Relaxed point defects in Cu3Al (Pm-3m)

Each is one defect in a periodic cell, named by the atoms that it adds and removes. Nearby atoms may have rearranged, and its site needn't be the most stable one. Unless it was free, the lattice is the bulk crystal's, which may come from another functional.

Pb in place of one Al atom (Al15Cu48Pb), relaxed in r2SCAN:
64
Lattice="-7.2832 -7.2832 0 0 7.2832 7.2832 -7.2832 0 -7.2832" pbc="T T T"
Cu -7.283 -1.891 -5.392
Cu -5.392 0 -5.392
Al -10.925 -3.642 -3.642
Al -7.283 -3.642 -3.642
Cu -9.108 -1.825 -3.628
Cu -5.458 -1.825 -3.628
Al -7.283 0 -3.63
Al -3.642 0 -3.642
Cu -9.108 1.825 -3.628
Cu -5.458 1.825 -3.628
Cu -7.283 -5.392 -1.891
Cu -1.891 0 -1.891
Cu -9.108 -3.628 -1.825
Cu -5.458 -3.628 -1.825
Cu -10.912 -1.825 -1.825
Cu -7.283 -1.816 -1.816
Cu -3.655 -1.825 -1.825
Cu -9.099 0 -1.816
Cu -5.468 0 -1.816
Cu -10.912 1.825 -1.825
Cu -7.283 1.816 -1.816
Cu -3.655 1.825 -1.825
Cu -9.108 3.628 -1.825
Cu -5.458 3.628 -1.825
Cu -5.392 -5.392 0
Al -7.283 -3.63 0
Al -3.642 -3.642 0
Cu -1.891 -1.891 0
Cu -9.099 -1.816 0
Cu -5.468 -1.816 0
Al -10.913 0 0
Al -7.283 0 0
Al -3.653 0 0
Pb 0 0 0
Cu -9.099 1.816 0
Cu -5.468 1.816 0
Cu -1.891 1.891 0
Al -7.283 3.63 0
Al -3.642 3.642 0
Cu -5.392 5.392 0
Cu -9.108 -3.628 1.825
Cu -5.458 -3.628 1.825
Cu -10.912 -1.825 1.825
Cu -7.283 -1.816 1.816
Cu -3.655 -1.825 1.825
Cu -9.099 0 1.816
Cu -5.468 0 1.816
Cu -10.912 1.825 1.825
Cu -7.283 1.816 1.816
Cu -3.655 1.825 1.825
Cu -9.108 3.628 1.825
Cu -5.458 3.628 1.825
Cu -1.891 0 1.891
Cu 0 1.891 1.891
Cu -9.108 -1.825 3.628
Cu -5.458 -1.825 3.628
Al -7.283 0 3.63
Al -3.642 0 3.642
Cu -9.108 1.825 3.628
Cu -5.458 1.825 3.628
Al -3.642 3.642 3.642
Al 0 3.642 3.642
Cu -5.392 0 5.392
Cu 0 5.392 5.392
